Relaxed surfaces of IrRhO4 (Cmmm)

Miller indices refer to the conventional cell with roughly a = 6.4 Å, b = 6.4 Å, c = 3.1 Å. A slab's termination, or an adsorbate's site, needn't be the most stable one. Unless it was free, the lattice is the bulk crystal's, which may come from another functional.

A (010) slab (6 Ir, 24 O and 6 Rh atoms), relaxed in r2SCAN:
36
Lattice="6.2554 0 0 0 6.3207 0 0 0 23.1405" pbc="T T F"
O 1.564 0 7.18
O 4.692 0 7.18
O 0 1.935 8.335
O 3.128 1.935 8.335
O 0 4.386 8.335
O 3.128 4.386 8.335
Ir 0 0 8.354
Ir 3.128 0 8.354
Rh 1.564 3.16 8.44
Rh 4.692 3.16 8.44
O 1.564 0 9.581
O 4.692 0 9.581
O 1.564 3.16 10.359
O 4.692 3.16 10.359
Rh 1.564 0 11.57
Rh 4.692 0 11.57
O 0 1.236 11.57
O 3.128 1.236 11.57
Ir 0 3.16 11.57
Ir 3.128 3.16 11.57
O 0 5.085 11.57
O 3.128 5.085 11.57
O 1.564 3.16 12.781
O 4.692 3.16 12.781
O 1.564 0 13.56
O 4.692 0 13.56
Rh 1.564 3.16 14.701
Rh 4.692 3.16 14.701
Ir 0 0 14.786
Ir 3.128 0 14.786
O 0 1.935 14.805
O 3.128 1.935 14.805
O 0 4.386 14.805
O 3.128 4.386 14.805
O 1.564 0 15.961
O 4.692 0 15.961

A (010) slab with OH added as an adsorbate (1 H, 6 Ir, 25 O and 6 Rh atoms), relaxed in r2SCAN with the first 22 atoms held:
38
Lattice="6.2554 0 0 0 6.3207 0 0 0 23.1405" pbc="T T F"
O 1.564 0 5.93
O 4.692 0 5.93
Ir 0 0 7.104
Ir 3.128 0 7.104
O 0 1.935 7.085
O 3.128 1.935 7.085
O 0 4.386 7.085
O 3.128 4.386 7.085
Rh 1.564 3.16 7.19
Rh 4.692 3.16 7.19
O 1.564 0 8.331
O 4.692 0 8.331
O 1.564 3.16 9.109
O 4.692 3.16 9.109
Rh 1.564 0 10.32
Rh 4.692 0 10.32
O 0 1.236 10.32
O 3.128 1.236 10.32
Ir 0 3.16 10.32
Ir 3.128 3.16 10.32
O 0 5.085 10.32
O 3.128 5.085 10.32
O 1.564 3.144 11.529
O 4.692 3.142 11.532
O 1.564 0.017 12.308
O 4.692 0.02 12.305
Ir 0 0.014 13.53
Ir 3.128 0.014 13.53
O 0.002 1.938 13.539
O 3.126 1.939 13.539
Rh 4.692 3.169 13.455
O 0 4.406 13.495
O 3.128 4.406 13.496
Rh 1.564 3.18 13.573
O 1.564 6.29 14.703
O 4.692 6.318 14.699
O 1.562 3.211 15.485
H 1.567 4.144 15.751

A (010) slab with O2H added as an adsorbate (1 H, 6 Ir, 26 O and 6 Rh atoms, net moment 1 μB), relaxed in r2SCAN with the first 22 atoms held:
39
Lattice="6.2554 0 0 0 6.3207 0 0 0 23.1405" pbc="T T F"
O 1.564 0 5.93
O 4.692 0 5.93
Ir 0 0 7.104
Ir 3.128 0 7.104
O 0 1.935 7.085
O 3.128 1.935 7.085
O 0 4.386 7.085
O 3.128 4.386 7.085
Rh 1.564 3.16 7.19
Rh 4.692 3.16 7.19
O 1.564 0 8.331
O 4.692 0 8.331
O 1.564 3.16 9.109
O 4.692 3.16 9.109
Rh 1.564 0 10.32
Rh 4.692 0 10.32
O 0 1.236 10.32
O 3.128 1.236 10.32
Ir 0 3.16 10.32
Ir 3.128 3.16 10.32
O 0 5.085 10.32
O 3.128 5.085 10.32
O 1.564 3.157 11.54
O 4.692 3.182 11.531
O 1.563 6.304 12.322
O 4.691 6.305 12.29
Rh 4.691 3.14 13.462
Ir 3.157 6.303 13.519
Ir 6.225 6.303 13.519
O 3.138 1.902 13.555
O 6.245 1.902 13.556
Rh 1.563 3.138 13.588
O 3.133 4.38 13.583
O 6.25 4.38 13.582
O 4.692 6.308 14.704
O 1.564 0.031 14.797
H 1.564 5.577 15.417
O 1.565 3.024 15.573
O 1.563 4.113 16.24

A (010) slab with O2H added as an adsorbate (1 H, 6 Ir, 26 O and 6 Rh atoms, net moment 0.2 μB), relaxed in r2SCAN with the first 22 atoms held:
39
Lattice="6.2554 0 0 0 6.3207 0 0 0 23.1405" pbc="T T F"
O 1.564 0 5.93
O 4.692 0 5.93
Ir 0 0 7.104
Ir 3.128 0 7.104
O 0 1.935 7.085
O 3.128 1.935 7.085
O 0 4.386 7.085
O 3.128 4.386 7.085
Rh 1.564 3.16 7.19
Rh 4.692 3.16 7.19
O 1.564 0 8.331
O 4.692 0 8.331
O 1.564 3.16 9.109
O 4.692 3.16 9.109
Rh 1.564 0 10.32
Rh 4.692 0 10.32
O 0 1.236 10.32
O 3.128 1.236 10.32
Ir 0 3.16 10.32
Ir 3.128 3.16 10.32
O 0 5.085 10.32
O 3.128 5.085 10.32
O 1.598 3.18 11.53
O 4.656 3.183 11.539
O 1.59 6.284 12.301
O 4.671 6.292 12.306
O 0.006 1.889 13.301
O 6.25 4.387 13.409
Rh 1.513 3.135 13.541
Rh 4.733 3.134 13.502
Ir 0.006 6.3 13.492
O 3.122 1.907 13.594
Ir 3.127 6.301 13.555
O 3.129 4.375 13.654
O 4.729 0.05 14.708
O 1.533 6.318 14.693
O 0.923 3.059 15.449
O 5.724 2.964 15.53
H 5.606 2.021 15.761
